Relaxed structures from a DFT study of a free-standing 0.63 nm thick (100) film of Mo (Im-3m); 4 atomic layers, with 10.1 H atoms/nm² adsorbed in an ordered layer on the top face

They can include metastable forms, forms that only their symmetry keeps from distorting, and reference structures, such as a clean host or a free molecule. Many lattices were held, and may come from another functional.

A film (1 H and 4 Mo atoms), relaxed in PBEsol:
5
Lattice="3.1541 0 0 0 3.1541 0 0 0 19.7" pbc="T T F"
Mo 1.911 1.593 7.771
Mo 0.329 0.029 9.111
Mo 1.906 1.609 10.753
Mo 0.336 0.014 12.156
H 1.912 3.092 13.192

A film (1 H and 4 Mo atoms), relaxed in PBEsol:
5
Lattice="3.1541 0 0 0 3.1541 0 0 0 19.7" pbc="T T F"
Mo 1.6 1.602 7.613
Mo 0.022 0.012 8.928
Mo 1.598 1.585 10.603
Mo 0.037 0.04 11.997
H 1.56 1.52 12.512

A film (1 H and 4 Mo atoms), relaxed in PBEsol:
5
Lattice="3.1541 0 0 0 3.1541 0 0 0 19.7" pbc="T T F"
Mo 1.598 1.422 7.732
Mo 0.028 3.004 9.073
Mo 1.606 1.429 10.714
Mo 0.021 3 12.117
H 3.141 1.424 13.154

A film (1 H and 4 Mo atoms), relaxed in PBEsol:
5
Lattice="3.1541 0 0 0 3.1541 0 0 0 19.7" pbc="T T F"
Mo 1.496 1.586 7.576
Mo 3.045 0.009 8.891
Mo 1.457 1.586 10.564
Mo 3.105 0.009 11.952
H 1.234 1.586 12.478

A film (1 H and 4 Mo atoms), relaxed in r2SCAN:
5
Lattice="3.1541 0 0 0 3.1541 0 0 0 19.7" pbc="T T F"
Mo 1.495 1.586 7.536
Mo 3.048 0.009 8.87
Mo 1.459 1.586 10.578
Mo 3.101 0.009 11.972
H 1.234 1.586 12.504

A film (1 H and 4 Mo atoms), relaxed in PBEsol:
5
Lattice="3.1541 0 0 0 3.1541 0 0 0 19.7" pbc="T T F"
Mo 1.596 1.581 7.56
Mo 3.149 0.004 8.894
Mo 1.573 1.581 10.539
Mo 0.054 0.004 11.941
H 0.285 1.581 12.946

A film (1 H and 4 Mo atoms), relaxed in r2SCAN:
5
Lattice="3.1541 0 0 0 3.1541 0 0 0 19.7" pbc="T T F"
Mo 1.639 1.581 7.503
Mo 0.059 0.004 8.865
Mo 1.64 1.581 10.532
Mo 0.069 0.004 11.964
H 0.096 1.581 13.016
